Relaxed structures from a DFT study of Fe on S's site in free-standing monolayer 2H-MoS2

They can include metastable forms and reference structures, such as a clean host or a free molecule. Learned potentials proposed many of the starting structures, and made any amorphous part.

A slab (FeMo36S71, charge -2, net moment 4 μB), relaxed in rev-vdW-DF2:
108
Lattice="19.0201 0 0 -9.5101 16.4719 0 0 0 19" pbc="T T F"
S 0.004 1.834 7.844
S 3.213 1.811 7.876
S 15.81 1.809 7.874
S -1.586 4.62 7.882
S 1.589 4.622 7.878
S 4.761 4.579 7.949
S 0 7.351 7.932
S -7.887 15.536 7.882
S -4.726 15.54 7.927
S 4.715 15.533 7.913
S 7.885 15.532 7.874
S 6.353 1.829 7.951
S 9.511 1.83 7.968
S 12.67 1.83 7.95
S 7.929 4.577 7.974
S 11.095 4.576 7.975
S 14.263 4.579 7.951
S -3.175 7.331 7.956
S 3.175 7.333 7.952
S 6.343 7.324 7.974
S 9.512 7.322 7.983
S 12.68 7.323 7.977
S -4.757 10.066 7.973
S -1.587 10.074 7.96
S 1.584 10.074 7.958
S 4.755 10.067 7.968
S 7.925 10.066 7.975
S 11.097 10.066 7.978
S -6.335 12.803 7.955
S -3.163 12.804 7.96
S -0.003 12.809 7.959
S 3.158 12.804 7.953
S 6.335 12.803 7.951
S 9.511 12.809 7.951
S -1.578 15.551 7.956
S 1.573 15.55 7.953
Mo 17.423 2.745 9.384
Mo 1.608 2.757 9.382
Mo 9.503 16.466 9.384
Mo 4.748 2.734 9.495
Mo 7.923 2.741 9.534
Mo 11.099 2.74 9.534
Mo 14.278 2.731 9.495
Mo -3.153 5.488 9.499
Mo 0.002 5.501 9.471
Mo 3.157 5.491 9.496
Mo 6.334 5.487 9.531
Mo 9.511 5.489 9.546
Mo 12.688 5.486 9.533
Mo -4.75 8.236 9.539
Mo -1.582 8.241 9.518
Mo 1.582 8.242 9.517
Mo 4.751 8.237 9.535
Mo 7.924 8.238 9.546
Mo 11.098 8.238 9.548
Mo -6.338 10.987 9.539
Mo -3.168 10.982 9.534
Mo 0 10.983 9.528
Mo 3.165 10.982 9.53
Mo 6.337 10.988 9.534
Mo 9.51 10.991 9.534
Mo -7.919 13.745 9.498
Mo -4.748 13.727 9.517
Mo -1.583 13.725 9.528
Mo 1.581 13.724 9.525
Mo 4.744 13.726 9.509
Mo 7.918 13.745 9.495
Mo -6.325 16.467 9.469
Mo -3.166 16.465 9.515
Mo -0.001 16.466 9.529
Mo 3.164 16.462 9.509
Mo 6.31 16.454 9.461
S 3.09 1.823 11.031
S 15.941 1.806 11.024
S -1.53 4.497 11.028
S 1.54 4.507 11.031
S -7.964 15.649 11.025
S 7.95 15.649 11.024
S 6.318 1.823 11.084
S 9.511 1.824 11.099
S 12.706 1.819 11.081
S 4.727 4.559 11.07
S 7.915 4.57 11.103
S 11.106 4.568 11.104
S 14.298 4.554 11.072
S -3.151 7.302 11.088
S 0.001 7.304 11.068
S 3.153 7.305 11.085
S 6.33 7.315 11.103
S 9.51 7.321 11.113
S 12.69 7.314 11.107
S -4.751 10.069 11.105
S -1.582 10.062 11.096
S 1.582 10.062 11.094
S 4.75 10.07 11.1
S 7.924 10.08 11.104
S 11.094 10.079 11.107
S -6.347 12.84 11.087
S -3.172 12.816 11.095
S 0 12.811 11.096
S 3.171 12.816 11.09
S 6.343 12.84 11.082
S 9.508 12.852 11.072
S -4.767 15.565 11.068
S -1.59 15.557 11.093
S 1.589 15.555 11.09
S 4.759 15.559 11.065
Fe -0.008 1.819 11.156
